Relaxed point defects in PdZn2O4 (Cmmm)

Each is one defect in a periodic cell, named by the atoms that it adds and removes. Nearby atoms may have rearranged, and its site needn't be the most stable one. Unless it was free, the lattice is the bulk crystal's, which may come from another functional.

One O vacancy (O47Pd12Zn24, charge +2), loosely relaxed in r2SCAN:
83
Lattice="6.0036 -8.614 0 6.0036 8.614 0 6.0036 0 9.0536" pbc="T T T"
Pd 3.034 -4.329 0.001
O 6.003 -1.985 0
O 2.886 2.284 0
O 9.123 2.283 0.001
O 4.341 -4.345 1.507
O 7.67 -4.34 1.508
Zn 7.494 -2.154 1.509
Zn 10.48 -2.17 1.53
Zn 4.513 -2.149 1.507
O 1.317 0.041 1.49
O 4.691 0.03 1.513
O 7.318 0.027 1.513
O 10.692 0.041 1.49
Zn 4.545 2.179 1.518
Zn 7.462 2.179 1.522
O 4.305 4.278 1.497
O 7.702 4.279 1.499
Zn 7.534 6.443 1.529
Zn 7.638 -6.531 1.613
Zn 10.372 2.079 1.615
O 12.008 2.002 2.915
O 9.031 -6.313 3.048
Pd 9 -4.307 3.02
O 8.996 -2.31 3.005
O 6.004 -1.992 3.019
O 12.009 -1.997 2.982
Pd 6.005 0.004 3.026
Pd 12.008 0.004 3.003
O 8.98 2.301 3.05
Pd 9.015 4.307 3.017
O 9.02 6.304 3.003
O 6.003 2.01 3.059
O 7.689 -4.294 4.53
O 10.323 -4.298 4.523
Zn 4.508 -2.154 4.522
Zn 7.504 -2.154 4.523
Zn 10.514 -2.16 4.531
Zn 13.507 -2.155 4.53
O 4.694 -0.002 4.55
O 7.316 -0.002 4.549
O 10.698 -0.003 4.501
O 13.319 -0.004 4.5
Zn 4.511 2.16 4.518
Zn 7.493 2.168 4.517
Zn 10.514 2.16 4.533
Zn 13.496 2.165 4.529
O 7.692 4.321 4.521
O 10.323 4.319 4.529
O 8.977 -6.314 6.003
Pd 9.012 -4.309 6.034
O 9.019 -2.311 6.049
O 12.01 -1.993 6.036
Pd 6.005 0.008 6.046
Pd 12.009 0.003 6.024
O 12.01 2.009 5.986
O 9.034 2.301 6.002
Pd 9 4.307 6.033
O 8.997 6.304 6.047
O 6.004 -1.993 6.075
O 6.006 2.006 6.126
Zn 10.376 -6.525 7.435
Zn 7.64 2.083 7.435
O 10.343 -4.348 7.545
O 13.672 -4.346 7.544
Zn 7.527 -2.175 7.523
Zn 10.516 -2.151 7.543
Zn 13.5 -2.15 7.544
O 10.696 0.03 7.537
O 13.322 0.028 7.537
Zn 10.551 2.179 7.526
Zn 13.47 2.176 7.53
Zn 10.479 6.443 7.523
O 7.319 0.048 7.561
O 16.697 0.051 7.561
O 10.311 4.276 7.553
O 13.706 4.277 7.555
O 8.983 -2.329 9.049
O 12.009 2.022 9.05
Pd 12.009 -8.584 9.052
Pd 14.979 -4.328 9.051
O 15.033 -2.328 9.051
Pd 12.009 0.015 9.052
O 12.008 6.696 9.051

One Pd vacancy (O48Pd11Zn24, charge -4), loosely relaxed in r2SCAN:
83
Lattice="6.0036 -8.614 0 6.0036 8.614 0 6.0036 0 9.0536" pbc="T T T"
O 6.006 -6.388 0
O 6.003 2.002 0
O 8.982 2.299 0.001
Pd 9.006 4.305 0.001
Zn 7.436 -6.674 1.387
Zn 10.577 -1.945 1.386
Zn 10.579 1.94 1.387
Zn 7.433 6.664 1.389
O 4.316 -4.309 1.51
O 7.694 -4.306 1.511
Zn 4.485 -2.168 1.518
Zn 7.518 -2.168 1.522
O 4.666 -0.001 1.482
O 7.338 0 1.483
Zn 4.486 2.17 1.518
Zn 7.519 2.168 1.521
O 4.311 4.315 1.511
O 7.692 4.311 1.511
O 1.442 -0.004 1.746
O 10.568 -0.003 1.746
O 9.022 -6.304 3.013
Pd 9.003 -4.305 3.01
O 8.984 -2.307 3.023
O 5.999 -2.002 2.985
Pd 6.002 0 2.985
O 5.999 2.002 2.984
O 8.986 2.308 3.019
Pd 9.006 4.306 3.004
O 9.023 6.304 3.015
O 12.009 -2.005 3.082
Pd 12.008 -0.003 3.069
O 12.009 2 3.08
O 4.651 0.001 4.445
O 7.352 0.001 4.445
Zn 7.526 -6.478 4.491
O 7.68 -4.309 4.525
O 10.328 -4.309 4.524
Zn 10.492 -2.139 4.493
Zn 10.493 2.137 4.491
O 7.685 4.306 4.524
O 10.326 4.307 4.524
Zn 7.526 6.477 4.492
Zn 10.485 -6.476 4.558
Zn 7.518 -2.138 4.56
O 10.659 -0.001 4.606
O 13.358 -0.001 4.605
Zn 7.519 2.138 4.558
Zn 10.484 6.477 4.558
O 8.986 -6.307 6.031
Pd 9.004 -4.308 6.04
O 9.025 -2.309 6.032
O 6.001 -2.003 5.97
Pd 6 0 5.98
O 6.001 2.004 5.97
O 9.027 2.308 6.029
Pd 9.005 4.307 6.044
O 8.985 6.305 6.032
O 12.009 -2.002 6.067
Pd 12.009 0 6.068
O 12.01 2.001 6.066
O 7.442 0.002 7.303
O 16.569 0 7.305
O 10.315 -4.315 7.539
O 13.696 -4.311 7.539
Zn 10.494 -2.172 7.53
Zn 13.526 -2.166 7.532
Zn 10.492 2.17 7.53
Zn 13.525 2.166 7.531
O 10.318 4.312 7.539
O 13.7 4.305 7.54
O 10.671 0.001 7.569
O 13.344 0 7.571
Zn 10.578 -6.67 7.666
Zn 7.435 -1.938 7.666
Zn 7.434 1.945 7.664
Zn 10.579 6.669 7.664
O 9.029 -2.302 9.048
Pd 9.004 4.309 9.05
O 14.984 -2.299 9.052
O 12.006 -2.002 9.052
Pd 12.006 0 9.053
O 9.031 2.302 9.05
O 12.008 6.385 9.052

One Pd vacancy (O48Pd11Zn24, charge -3, atomic moments summing to 0.9 μB), loosely relaxed in r2SCAN:
83
Lattice="6.0036 -8.614 0 6.0036 8.614 0 6.0036 0 9.0536" pbc="T T T"
O 6.003 2.001 0
Pd 9.005 4.306 0.007
Zn 7.442 -6.635 1.393
Zn 10.57 -1.981 1.393
Zn 10.569 1.979 1.393
Zn 7.441 6.63 1.396
O 4.32 -4.311 1.51
O 7.698 -4.308 1.51
Zn 4.49 -2.171 1.52
Zn 7.514 -2.17 1.52
O 4.675 -0.001 1.492
O 7.329 -0.001 1.492
Zn 4.49 2.171 1.519
Zn 7.514 2.171 1.519
O 4.308 4.315 1.51
O 7.687 4.313 1.511
O 1.441 -0.002 1.747
O 10.569 -0.002 1.745
O 9.014 -6.305 3.012
Pd 9.005 -4.305 3.015
O 8.992 -2.306 3.017
O 6.001 -2.001 2.999
Pd 6.002 0 3.001
Pd 12.009 -0.001 3.04
O 6.001 2.001 2.997
O 8.994 2.306 3.014
Pd 9.006 4.306 3
O 9.015 6.305 3.015
O 12.007 -2.001 3.055
O 12.007 1.999 3.054
Zn 7.518 -6.466 4.494
O 7.678 -4.306 4.525
O 10.331 -4.307 4.524
Zn 10.493 -2.147 4.496
O 4.667 0.001 4.475
O 7.337 0.001 4.474
Zn 10.494 2.145 4.495
O 7.689 4.304 4.525
O 10.322 4.305 4.524
Zn 7.518 6.465 4.496
Zn 10.491 -6.465 4.555
Zn 7.517 -2.146 4.557
O 10.673 -0.001 4.575
O 13.342 -0.001 4.576
Zn 7.517 2.145 4.555
Zn 10.492 6.466 4.555
O 8.993 -6.307 6.033
Pd 9.005 -4.308 6.034
O 9.017 -2.308 6.037
O 6.003 -1.999 5.997
Pd 6.003 0.001 6.01
O 6.002 2 5.996
O 9.018 2.306 6.034
Pd 9.006 4.306 6.049
O 8.994 6.306 6.034
O 12.007 -2.002 6.054
Pd 12.007 0 6.05
O 12.008 2 6.053
O 7.442 0.001 7.305
O 16.57 -0.001 7.304
O 10.312 -4.316 7.54
O 13.692 -4.313 7.539
Zn 10.498 -2.174 7.532
Zn 13.521 -2.169 7.531
Zn 10.497 2.172 7.532
Zn 13.52 2.169 7.53
O 10.323 4.313 7.539
O 13.703 4.308 7.541
O 10.68 0.001 7.559
O 13.334 0 7.559
Zn 10.57 -6.632 7.657
Zn 7.444 -1.978 7.659
Zn 7.441 1.982 7.657
Zn 10.573 6.631 7.657
Pd 9.005 4.308 9.044
O 12.008 -6.436 9.052
O 9.027 -2.302 9.051
O 14.987 -2.299 9.051
O 12.006 -2.002 9.052
Pd 12.006 0 9.052
O 9.027 2.302 9.052
O 14.987 2.299 9.052
O 12.009 6.435 9.052

One interstitial O atom (O49Pd12Zn24, charge -2), loosely relaxed in r2SCAN:
85
Lattice="6.0036 -8.614 0 6.0036 8.614 0 6.0036 0 9.0536" pbc="T T T"
O 9.72 -0.701 1.358
Zn 7.591 -6.554 1.48
O 7.639 -4.413 1.48
O 4.31 -4.26 1.472
Zn 10.687 -2.442 1.48
Zn 4.507 -2.164 1.473
Zn 7.574 -2.123 1.482
O 1.316 0.002 1.476
O 4.631 -0.019 1.475
O 7.264 -0.047 1.473
O 10.735 0.26 1.451
Zn 4.547 2.119 1.471
Zn 7.585 2.07 1.472
Zn 10.691 2.388 1.47
O 4.269 4.25 1.469
O 7.665 4.298 1.475
Zn 7.545 6.536 1.474
O 9.042 -6.401 2.996
Pd 8.947 -4.396 3.013
O 5.948 -2.036 2.977
O 11.98 -2.029 2.999
Pd 5.963 -0.027 2.986
Pd 12.028 0.004 3.04
O 6.027 1.987 2.973
O 12.047 2.023 3.025
O 9.036 2.305 2.973
Pd 8.978 4.307 2.991
O 8.96 6.31 2.99
O 8.867 -2.429 3.08
O 7.642 -4.43 4.536
O 10.303 -4.34 4.508
Zn 7.384 -2.272 4.499
Zn 13.438 -2.197 4.509
Zn 10.381 -2.101 4.474
O 4.633 -0.005 4.509
O 7.317 -0.042 4.468
O 10.679 -0.01 4.543
Zn 13.59 2.017 4.529
Zn 7.556 2.084 4.47
Zn 4.554 2.161 4.495
Zn 10.557 2.164 4.496
O 7.651 4.27 4.499
O 10.315 4.315 4.492
Zn 10.417 6.491 4.504
O 13.408 -0.074 4.633
O 9.053 -6.362 6.033
Pd 8.988 -4.347 6.012
O 8.932 -2.332 6.008
O 5.934 -2.037 5.977
O 11.931 -2.04 6.011
Pd 6.003 -0.034 5.969
Pd 12.003 -0.033 6.032
O 6.045 1.966 5.975
O 12.047 1.965 6.025
O 9.05 2.253 5.968
Pd 8.988 4.268 5.991
O 8.94 6.283 6.002
O 7.4 -0.08 7.378
Zn 10.59 -6.418 7.505
O 13.642 -4.445 7.465
O 10.315 -4.295 7.51
Zn 13.342 -2.312 7.502
Zn 7.385 -2.241 7.491
Zn 10.374 -2.087 7.503
O 13.321 -0.053 7.528
O 10.636 0.007 7.494
O 16.694 0.005 7.464
Zn 7.615 1.998 7.476
Zn 13.588 2.054 7.526
Zn 10.587 2.191 7.512
O 10.3 4.279 7.497
O 13.653 4.258 7.503
Zn 10.328 6.567 7.554
O 14.822 -2.445 8.914
O 12.076 -6.583 8.979
O 8.942 -2.306 9.015
O 11.92 -2.034 9.01
Pd 6.04 0.016 8.962
Pd 11.966 -0.027 9.013
O 12.052 1.986 9.028
O 9.059 2.206 9.012
O 15.055 2.306 9.025
Pd 8.939 4.212 8.99
Pd 14.979 4.306 9.011
O 11.973 6.595 8.995

One interstitial O atom (O49Pd12Zn24, charge -1, atomic moments summing to 0.9 μB), loosely relaxed in r2SCAN:
85
Lattice="6.0036 -8.614 0 6.0036 8.614 0 6.0036 0 9.0536" pbc="T T T"
O 9.733 -0.699 1.379
O 10.748 0.261 1.446
Zn 7.599 -6.565 1.479
O 7.642 -4.413 1.477
O 4.299 -4.26 1.472
Zn 10.69 -2.438 1.482
Zn 4.503 -2.159 1.474
Zn 7.583 -2.107 1.479
O 1.32 -0.003 1.467
O 4.634 -0.017 1.474
O 7.261 -0.039 1.474
Zn 4.546 2.119 1.472
Zn 7.589 2.071 1.473
Zn 10.694 2.388 1.47
O 4.261 4.253 1.471
O 7.664 4.299 1.474
Zn 7.55 6.54 1.472
O 9.043 -6.397 2.993
Pd 8.946 -4.392 3.006
O 5.947 -2.027 2.974
O 11.985 -2.018 3.001
Pd 5.963 -0.026 2.978
Pd 12.033 0.005 3.04
O 6.026 1.98 2.972
O 12.051 2.012 3.023
O 9.038 2.306 2.971
Pd 8.978 4.305 2.984
O 8.961 6.305 2.989
O 8.866 -2.428 3.073
O 7.654 -4.428 4.518
O 10.289 -4.337 4.494
Zn 7.381 -2.269 4.495
Zn 13.435 -2.197 4.51
Zn 10.378 -2.091 4.473
O 4.644 -0.007 4.493
O 7.307 -0.045 4.458
O 10.676 -0.008 4.548
Zn 13.588 2.015 4.528
Zn 7.559 2.075 4.467
Zn 4.556 2.16 4.493
Zn 10.559 2.157 4.497
O 7.668 4.267 4.483
O 10.307 4.31 4.485
Zn 10.417 6.49 4.503
O 13.394 -0.073 4.627
O 9.05 -6.347 6.029
Pd 8.986 -4.347 6.011
O 8.931 -2.346 6.006
O 5.931 -2.039 5.978
O 11.931 -2.042 6.015
Pd 5.996 -0.036 5.968
Pd 11.999 -0.037 6.034
O 6.044 1.966 5.973
O 12.046 1.964 6.028
O 9.048 2.266 5.97
Pd 8.99 4.267 5.991
O 8.939 6.267 6.001
O 7.38 -0.079 7.392
Zn 10.59 -6.424 7.504
O 13.656 -4.443 7.48
O 10.306 -4.299 7.515
Zn 13.339 -2.312 7.505
Zn 7.383 -2.241 7.491
Zn 10.374 -2.087 7.503
O 13.311 -0.052 7.543
O 10.646 0.006 7.511
O 16.686 0.006 7.459
Zn 7.614 1.998 7.477
Zn 13.59 2.045 7.53
Zn 10.59 2.188 7.515
O 10.287 4.278 7.511
O 13.669 4.255 7.518
Zn 10.326 6.57 7.551
O 14.825 -2.441 8.918
O 12.077 -6.595 8.979
O 8.943 -2.311 9.013
O 11.921 -2.025 9.015
Pd 6.038 0.015 8.959
Pd 11.966 -0.026 9.021
O 12.05 1.98 9.032
O 9.06 2.213 9.014
O 15.056 2.307 9.028
Pd 8.94 4.216 8.996
Pd 14.98 4.304 9.016
O 11.971 6.605 8.993

One interstitial Zn atom (O48Pd12Zn25, charge +2), loosely relaxed in r2SCAN:
85
Lattice="6.0036 -8.614 0 6.0036 8.614 0 6.0036 0 9.0536" pbc="T T T"
O 5.955 -6.617 0.008
Pd 9.009 -4.286 0.02
Pd 3.005 -4.235 0.007
O 3.004 -2.218 0.001
O 5.932 -2.027 0.026
Pd 6.081 0.009 -0.001
Pd 11.937 0.007 -0.001
O 6.056 1.997 0.006
O 3.003 2.325 0.017
O 6.078 6.586 0.031
O 9.009 -2.274 0.109
Zn 7.504 -6.456 1.508
O 4.316 -4.279 1.488
O 7.695 -4.293 1.497
Zn 4.506 -2.119 1.543
Zn 7.502 -2.134 1.48
Zn 10.512 -2.132 1.483
O 1.275 0.028 1.467
O 4.734 0.028 1.466
O 7.35 0.007 1.523
O 10.667 0.008 1.525
Zn 4.507 2.152 1.508
Zn 7.515 2.182 1.519
Zn 10.499 2.179 1.522
O 4.318 4.319 1.498
O 7.698 4.337 1.489
Zn 7.504 6.492 1.546
O 9.008 -6.291 3.017
Pd 9.008 -4.286 3.02
O 9.008 -2.289 3.044
O 6.002 -1.977 3.01
O 12.011 -1.979 3.017
Pd 6.006 0.022 3.017
Pd 12.012 0.021 3.02
O 6.006 2.026 3.014
O 12.01 2.025 3.014
O 9.008 2.323 3.015
Pd 9.009 4.329 3.01
O 9.007 6.326 2.981
Zn 7.514 -6.434 4.509
Zn 10.502 -6.431 4.51
O 7.695 -4.278 4.54
O 10.319 -4.28 4.541
Zn 4.5 -2.126 4.541
Zn 7.494 -2.126 4.475
Zn 10.512 -2.122 4.482
Zn 13.51 -2.131 4.549
O 4.657 0.009 4.505
O 13.359 0.009 4.508
Zn 7.506 2.156 4.521
Zn 10.516 2.159 4.523
O 7.696 4.324 4.532
O 10.322 4.323 4.532
O 7.281 0.027 4.563
O 10.735 0.029 4.564
O 9.009 6.343 5.924
O 9.007 -6.223 6.04
Pd 9.006 -4.236 6.02
O 9.005 -2.219 6.018
O 6.073 -2.028 5.998
O 11.937 -2.028 6
Pd 5.931 0.008 6.024
Pd 12.081 0.006 6.028
O 5.955 1.997 6.023
O 12.064 1.996 6.025
O 9.008 2.327 6.009
Pd 9.008 4.33 6.01
Zn 10.493 -6.419 7.543
O 13.696 -4.439 7.542
O 10.379 -4.229 7.54
Zn 12.244 -3.253 7.542
Zn 7.752 -1.766 7.537
Zn 10.263 -1.765 7.535
Zn 15.013 -1.167 7.546
O 7.252 0.098 7.539
O 10.763 0.1 7.542
O 13.439 0.071 7.541
O 16.586 0.072 7.542
Zn 7.524 2.117 7.538
Zn 10.491 2.118 7.537
Zn 13.529 2.193 7.544
O 10.325 4.174 7.541
O 13.641 4.389 7.542
Zn 11.774 5.364 7.542
O 15.011 2.391 9.045

One interstitial Pd atom (O48Pd13Zn24, charge +4), relaxed in r2SCAN:
85
Lattice="6.0036 -8.614 0 6.0036 8.614 0 6.0036 0 9.0536" pbc="T T T"
Pd 3.004 -4.26 0.001
Pd 9.007 -4.247 0.001
O 3.004 -2.253 0.032
O 5.894 -2.041 0.043
Pd 0.023 -0.017 0.003
Pd 5.985 -0.017 0.003
O 3.002 2.387 0.035
O 6.116 6.572 0.043
O 9.011 -2.217 0.115
Zn 7.502 -6.436 1.524
O 4.308 -4.307 1.49
O 7.697 -4.26 1.489
Zn 7.468 -2.136 1.501
Zn 10.545 -2.14 1.504
O 1.319 0.039 1.504
O 4.689 0.041 1.505
O 7.307 -0.003 1.486
O 10.709 -0.002 1.486
Zn 4.504 2.174 1.527
Zn 7.513 2.161 1.508
Zn 10.5 2.154 1.507
O 4.314 4.35 1.489
O 7.705 4.311 1.492
Zn 4.487 -2.133 1.557
Zn 7.516 6.478 1.558
O 9.007 -6.287 3.026
Pd 9.008 -4.292 3.016
O 9.009 -2.298 3.011
O 6.003 -1.975 3.013
O 12.007 -1.975 3.014
Pd 6.006 0.026 3.014
Pd 12.01 0.026 3.014
O 6.007 2.023 3.013
O 12.012 2.023 3.014
O 9.011 2.329 3.006
Pd 9.009 4.324 3.014
O 9.008 6.318 3.021
Zn 7.519 -6.461 4.523
Zn 10.501 -6.46 4.522
O 7.704 -4.305 4.539
O 10.311 -4.308 4.54
Zn 4.545 -2.137 4.53
Zn 7.519 -2.135 4.47
Zn 10.495 -2.134 4.476
Zn 13.47 -2.138 4.524
O 4.705 0 4.542
O 7.323 0.038 4.523
O 10.693 0.041 4.524
O 13.311 -0.002 4.541
Zn 7.504 2.178 4.501
Zn 10.527 2.184 4.507
O 7.698 4.355 4.54
O 10.32 4.354 4.541
O 9.005 6.399 5.915
Pd 9.007 -4.26 6.03
O 9.005 -2.254 5.999
O 6.112 -2.041 5.981
O 11.9 -2.041 5.982
Pd 6.027 -0.017 6.024
Pd 11.99 -0.017 6.025
O 5.988 1.979 6.039
O 12.035 1.979 6.043
O 9.01 2.389 5.988
Pd 9.007 4.37 6.028
O 9.008 -6.262 6.071
Zn 10.561 -6.338 7.541
O 13.693 -4.421 7.541
O 10.384 -4.233 7.541
Zn 12.229 -3.254 7.538
Zn 7.767 -1.806 7.545
Zn 10.242 -1.8 7.542
Pd 15.012 -0.962 7.541
O 13.266 -0.042 7.541
O 16.757 -0.041 7.541
O 7.359 0.084 7.54
O 10.658 0.087 7.541
Zn 7.549 2.121 7.534
Zn 10.469 2.122 7.538
Zn 13.46 2.277 7.544
O 10.325 4.191 7.54
O 13.634 4.385 7.543
Zn 11.784 5.363 7.538
O 11.988 -6.635 9.04
O 12.03 1.98 9.042
O 15.01 2.353 9.016

One interstitial Pd atom (O48Pd13Zn24, charge +2, atomic moments summing to 2 μB), loosely relaxed in r2SCAN:
85
Lattice="6.0036 -8.614 0 6.0036 8.614 0 6.0036 0 9.0536" pbc="T T T"
O 6.001 -6.613 0.005
Pd 3.002 -4.292 0.005
O 3.001 -2.29 0.001
O 6.003 -2.002 0.014
Pd 6.028 -0.003 0.001
Pd 11.985 0.001 0
O 6.01 1.998 0.001
O 3.002 2.292 0.003
O 5.999 6.615 0.009
Zn 7.514 -6.45 1.506
O 4.319 -4.308 1.506
O 7.696 -4.305 1.506
Zn 4.491 -2.16 1.51
Zn 7.512 -2.166 1.505
Zn 10.496 -2.16 1.505
O 1.307 -0.001 1.474
O 4.699 0.003 1.475
O 7.312 -0.004 1.537
O 10.702 0.002 1.538
Zn 4.494 2.161 1.506
Zn 7.516 2.164 1.502
Zn 10.498 2.162 1.505
O 4.314 4.305 1.507
O 7.691 4.309 1.508
Zn 7.512 6.449 1.507
O 9.005 -6.294 3.033
Pd 9.007 -4.294 3.016
O 9.009 -2.292 3.008
O 6.003 -1.997 3.011
O 12.012 -2 3.007
Pd 5.984 0.003 3.011
Pd 12.032 0 3.012
O 6.008 2.002 2.998
O 12.014 2 3.003
O 9.009 2.291 3.012
Pd 9.009 4.294 3.009
O 9.01 6.294 3.029
Zn 7.416 -6.323 4.489
O 7.686 -4.275 4.527
O 10.327 -4.28 4.527
Zn 4.606 -2.299 4.49
Zn 7.535 -2.119 4.512
Zn 10.495 -2.13 4.511
O 7.316 0.004 4.514
O 10.7 0.002 4.516
Zn 7.534 2.127 4.512
Zn 10.493 2.125 4.513
Zn 4.604 2.291 4.484
O 7.693 4.275 4.527
O 10.326 4.27 4.525
Zn 7.419 6.323 4.49
O 4.65 0.024 4.582
O 13.366 -0.005 4.583
O 9.002 -6.382 6.045
Pd 9.006 -4.303 6.03
O 9.009 -2.319 6.03
O 6.012 -1.998 6.033
O 12 -2.008 6.035
Pd 6.024 0.006 6.033
Pd 11.991 -0.005 6.034
Pd 15.012 0 6.031
O 6.017 2.009 6.033
O 12.006 1.999 6.035
O 9.009 2.319 6.039
Pd 9.01 4.303 6.036
O 9.016 6.383 6.02
O 10.322 -4.275 7.541
O 13.691 -4.332 7.54
O 13.367 -0.022 7.483
O 16.656 0.007 7.482
O 10.329 4.276 7.54
O 13.693 4.344 7.541
Zn 10.596 -6.32 7.578
Zn 13.418 -2.289 7.583
Zn 7.523 -2.124 7.554
Zn 10.485 -2.129 7.557
O 7.314 0 7.551
O 10.7 -0.003 7.551
Zn 7.522 2.132 7.556
Zn 10.488 2.124 7.555
Zn 13.422 2.294 7.578
Zn 10.599 6.323 7.578
O 15.012 -2.319 9.033
O 15.009 2.321 9.04
Pd 9.008 4.295 9.05

One interstitial Pd atom (O48Pd13Zn24, charge +3, atomic moments summing to 2.8 μB), loosely relaxed in r2SCAN:
85
Lattice="6.0036 -8.614 0 6.0036 8.614 0 6.0036 0 9.0536" pbc="T T T"
O 5.967 -6.614 0.009
Pd 9.009 -4.304 0.02
Pd 3.004 -4.236 0.007
O 3.004 -2.22 0.01
O 5.945 -2.025 0.029
Pd 6.053 0.01 0.012
Pd 11.963 0.01 0.012
O 6.042 2 0.009
O 3.002 2.321 0.024
O 6.069 6.589 0.031
O 9.01 -2.302 0.157
Zn 7.5 -6.453 1.519
O 4.315 -4.281 1.486
O 7.698 -4.294 1.501
Zn 7.473 -2.154 1.521
Zn 10.545 -2.156 1.523
Zn 4.499 -2.125 1.536
O 1.285 0.021 1.474
O 4.724 0.02 1.474
O 7.344 0.001 1.514
O 10.672 0 1.515
Zn 4.505 2.154 1.519
Zn 7.514 2.178 1.516
Zn 10.494 2.172 1.517
O 4.316 4.317 1.501
O 7.698 4.336 1.487
Zn 7.51 6.489 1.541
O 9.006 -6.296 3.021
Pd 9.009 -4.294 3.026
O 9.009 -2.296 3.035
O 6.005 -1.985 3.011
O 12.011 -1.984 3.016
Pd 6.005 0.018 3.014
Pd 12.01 0.019 3.014
O 6.004 2.016 3.015
O 12.009 2.016 3.014
O 9.007 2.32 3.009
Pd 9.009 4.322 3.004
O 9.009 6.32 2.994
Zn 7.517 -6.442 4.513
Zn 10.495 -6.444 4.514
O 7.697 -4.28 4.543
O 10.318 -4.284 4.544
Zn 4.541 -2.16 4.506
Zn 13.478 -2.154 4.508
Zn 7.509 -2.128 4.486
Zn 10.507 -2.129 4.49
O 4.668 -0.003 4.514
O 13.348 0 4.515
Zn 7.502 2.16 4.509
Zn 10.515 2.156 4.51
O 7.697 4.321 4.529
O 10.32 4.315 4.529
O 7.288 0.02 4.553
O 10.728 0.019 4.555
O 9.01 6.312 5.872
O 9.006 -6.227 6.048
Pd 9.006 -4.237 6.023
O 9.007 -2.222 6.017
O 6.066 -2.027 5.996
O 11.95 -2.026 5.998
Pd 5.959 0.008 6.015
Pd 12.058 0.009 6.017
O 5.968 1.998 6.02
O 12.048 1.999 6.022
O 9.007 2.321 6.002
Pd 9.008 4.31 6.009
Zn 10.528 -6.34 7.542
O 13.696 -4.441 7.542
O 10.382 -4.219 7.541
Zn 12.244 -3.254 7.541
Zn 7.756 -1.77 7.541
Zn 10.258 -1.768 7.538
Pd 15.013 -1.116 7.541
O 7.273 0.097 7.54
O 10.743 0.098 7.541
O 13.383 0.125 7.541
O 16.642 0.126 7.541
Zn 7.538 2.112 7.538
Zn 10.476 2.112 7.539
Zn 13.491 2.272 7.543
O 10.324 4.172 7.541
O 13.637 4.396 7.542
Zn 11.776 5.361 7.541
O 15.01 2.388 9.036

One interstitial Pd atom (O48Pd13Zn24, charge +1, atomic moments summing to 1 μB), loosely relaxed in r2SCAN:
85
Lattice="6.0036 -8.614 0 6.0036 8.614 0 6.0036 0 9.0536" pbc="T T T"
O 6.014 -6.607 0
O 3.004 -2.296 0
O 5.995 -2.008 0.008
Pd 0.002 0.001 0.001
Pd 6.005 -0.002 0.001
O 3.003 2.298 0.003
Pd 3.003 4.301 0.008
O 6.011 6.609 0.004
Zn 7.517 -6.474 1.512
O 4.314 -4.309 1.506
O 7.69 -4.306 1.506
Zn 4.495 -2.137 1.514
Zn 7.512 -2.145 1.503
Zn 10.5 -2.138 1.501
O 1.336 -0.002 1.518
O 4.672 0.004 1.519
O 7.339 -0.004 1.494
O 10.675 0.001 1.493
Zn 4.499 2.141 1.51
Zn 7.52 2.14 1.501
Zn 10.503 2.14 1.502
O 4.32 4.305 1.507
O 7.697 4.308 1.508
Zn 7.513 6.47 1.51
O 9.005 -6.298 3.033
Pd 9.007 -4.3 3.005
O 9.01 -2.297 3.009
O 6.012 -2.003 3.017
O 12.002 -2.007 3.012
Pd 6.006 0.003 3.012
Pd 12.009 0 3.01
O 6.016 2.009 3.005
O 12.004 2.006 3.008
O 9.01 2.296 3.014
Pd 9.009 4.299 3.015
O 9.008 6.297 3.024
Zn 7.415 -6.345 4.49
O 7.69 -4.29 4.525
O 10.322 -4.299 4.525
Zn 4.593 -2.266 4.49
Zn 7.535 -2.123 4.511
Zn 10.492 -2.133 4.511
O 7.339 0.004 4.519
O 10.676 0.002 4.519
Zn 7.532 2.132 4.512
Zn 10.489 2.129 4.514
Zn 4.591 2.259 4.486
O 7.687 4.291 4.526
O 10.331 4.29 4.525
Zn 7.421 6.346 4.489
O 4.669 0.015 4.577
O 13.344 -0.002 4.576
O 9 -6.401 6.046
Pd 9.005 -4.306 6.036
O 9.01 -2.322 6.029
O 6.023 -2.002 6.032
O 11.991 -2.008 6.035
Pd 6.048 0.004 6.033
Pd 11.966 -0.003 6.033
Pd 15.01 0.001 6.032
O 6.024 2.009 6.031
O 11.993 2.003 6.034
O 9.008 2.323 6.039
Pd 9.009 4.308 6.03
O 9.014 6.402 6.019
O 10.328 -4.293 7.541
O 13.695 -4.313 7.542
O 7.339 -0.001 7.547
O 10.675 -0.002 7.548
O 13.346 -0.012 7.489
O 16.677 0.003 7.489
O 10.324 4.295 7.542
O 13.688 4.326 7.542
Zn 10.594 -6.348 7.577
Zn 13.423 -2.258 7.579
Zn 7.529 -2.128 7.553
Zn 10.486 -2.134 7.556
Zn 7.526 2.135 7.555
Zn 10.486 2.13 7.556
Zn 13.424 2.266 7.576
Zn 10.598 6.35 7.576
O 15.013 -2.315 9.034
O 15.011 2.317 9.042
Pd 9.006 -4.299 9.052
O 12.006 2.004 9.052
